Relaxed structures: In0.3125Al0.625Ga0.0625As/GaAs0.8125P0.1875 on GaAs(001)

Each layer is strained to the substrate's lattice, and an alloy is one quasirandom cell.

Bulk In0.3125Al0.625Ga0.0625As, strained in its (001) plane (In0.3125Al0.625Ga0.0625As), relaxed in r2SCAN+rVV10:
{"group": "Pm", "cell": {"a": 7.992, "b": 7.992, "c": 11.856, "beta": 90.0}, "sites": [["Al", "1a", 0.5032, 0, 0.0667], ["Al", "1a", 0.505, 0, 0.5581], ["Al", "1a", 0.9956, 0, 0.5583], ["Al", "1b", 0.5053, 0.5, 0.5584], ["Al", "2c", 0.2523, 0.2484, 0.3143], ["Al", "2c", 0.7483, 0.2484, 0.3143], ["Al", "2c", 0.7484, 0.2481, 0.8109], ["As", "1a", 0.2491, 0, 0.67], ["As", "1a", 0.2635, 0, 0.1934], ["As", "1a", 0.736, 0, 0.1966], ["As", "1a", 0.7518, 0, 0.6858], ["As", "1b", 0.2383, 0.5, 0.1949], ["As", "1b", 0.2627, 0.5, 0.6776], ["As", "1b", 0.7361, 0.5, 0.6933], ["As", "1b", 0.761, 0.5, 0.1982], ["As", "2c", 0.5022, 0.2516, 0.4373], ["As", "2c", 0.5122, 0.2362, 0.9394], ["As", "2c", 0.9881, 0.2617, 0.9381], ["As", "2c", 0.9987, 0.2364, 0.4299], ["Ga", "1b", 0.996, 0.5, 0.067], ["In", "1a", 0.9969, 0, 0.0671], ["In", "1b", 0.5025, 0.5, 0.0664], ["In", "1b", 0.994, 0.5, 0.558], ["In", "2c", 0.2513, 0.2472, 0.8108]]}

A superlattice of the two layers (15 Al, 44 As, 26 Ga, 7 In and 4 P atoms), relaxed in r2SCAN:
96
Lattice="7.9917 0 0 0 7.9917 0 0 0 34.5056" pbc="T T T"
Al 3.987 7.944 0.739
Ga 0.009 3.999 0.813
In 3.987 4.035 0.786
In 0.012 7.99 0.821
As 6.079 3.999 2.319
As 2.131 7.979 2.319
As 5.865 7.98 2.279
As 1.915 3.999 2.356
Al 2.03 1.977 3.74
Al 5.97 1.976 3.689
Al 5.98 6.008 3.705
Al 2.02 6.006 3.757
As 7.97 1.883 5.076
As 7.97 6.103 5.096
As 4.029 2.007 5.184
As 4.029 5.979 5.188
Al 7.95 0.003 6.612
Al 4.044 3.993 6.619
In 7.937 3.988 6.607
Al 4.041 7.99 6.615
As 1.99 0.001 7.932
As 2.1 3.993 8.026
As 6.007 0 8.128
As 5.881 3.994 8.222
In 2.013 1.972 9.61
Al 5.976 1.979 9.61
In 2.012 6.018 9.608
Al 5.977 6.011 9.609
As 4.097 1.875 11.144
As 7.893 2.088 11.109
As 7.893 5.903 11.109
As 4.096 6.115 11.145
In 7.958 0 12.64
In 4.02 3.994 12.632
Ga 7.948 3.995 12.63
Al 4.031 0.001 12.677
As 2.084 0.002 14.148
As 1.895 3.994 14.128
As 5.904 0.002 14.224
As 6.083 3.994 14.202
Al 1.986 2.002 15.559
Al 6.004 2.002 15.61
Al 1.991 5.99 15.55
Al 5.999 5.99 15.601
As 0.012 1.985 17.016
As 3.982 2.02 16.986
As 0.012 6.01 16.993
As 3.982 5.973 16.983
Ga 3.988 0 18.39
Ga 0.006 4.01 18.413
Ga 3.988 3.997 18.422
Ga 0.006 7.98 18.439
As 1.998 4.007 19.838
As 5.992 4.007 19.825
As 2.011 7.982 19.836
As 5.98 7.982 19.823
Ga 1.997 1.998 21.227
Ga 5.995 1.998 21.22
Ga 2.041 5.995 21.27
Ga 5.951 5.995 21.261
As 3.998 2 22.624
As 7.99 1.997 22.643
P 3.998 5.994 22.626
As 7.99 5.996 22.644
Ga 3.997 4.042 23.989
Ga 3.997 7.948 23.989
Ga -0.001 3.999 24.059
Ga 7.991 7.991 24.058
As 2.025 4.004 25.437
As 5.967 4.004 25.438
As 2.023 7.986 25.436
As 5.969 7.986 25.437
Ga 2.056 1.998 26.848
Ga 5.936 1.998 26.848
Ga 2.049 5.996 26.856
Ga 5.943 5.996 26.856
As 0 2.005 28.213
P 3.997 1.992 28.22
As 0 5.99 28.211
P 3.997 6.002 28.22
Ga 3.997 3.997 29.526
Ga 3.997 0.001 29.561
Ga 7.991 4.005 29.632
Ga 7.991 7.986 29.609
As 2.037 4.007 30.988
As 5.955 4.007 30.995
As 2.002 7.986 30.997
As 5.99 7.987 31.003
Ga 2.007 2.006 32.387
Ga 5.985 2.006 32.397
Ga 2.05 5.993 32.425
Ga 5.942 5.993 32.434
As 3.991 1.913 33.8
As 0.006 2.089 33.795
As 0.006 5.904 33.793
P 3.991 6.077 33.793
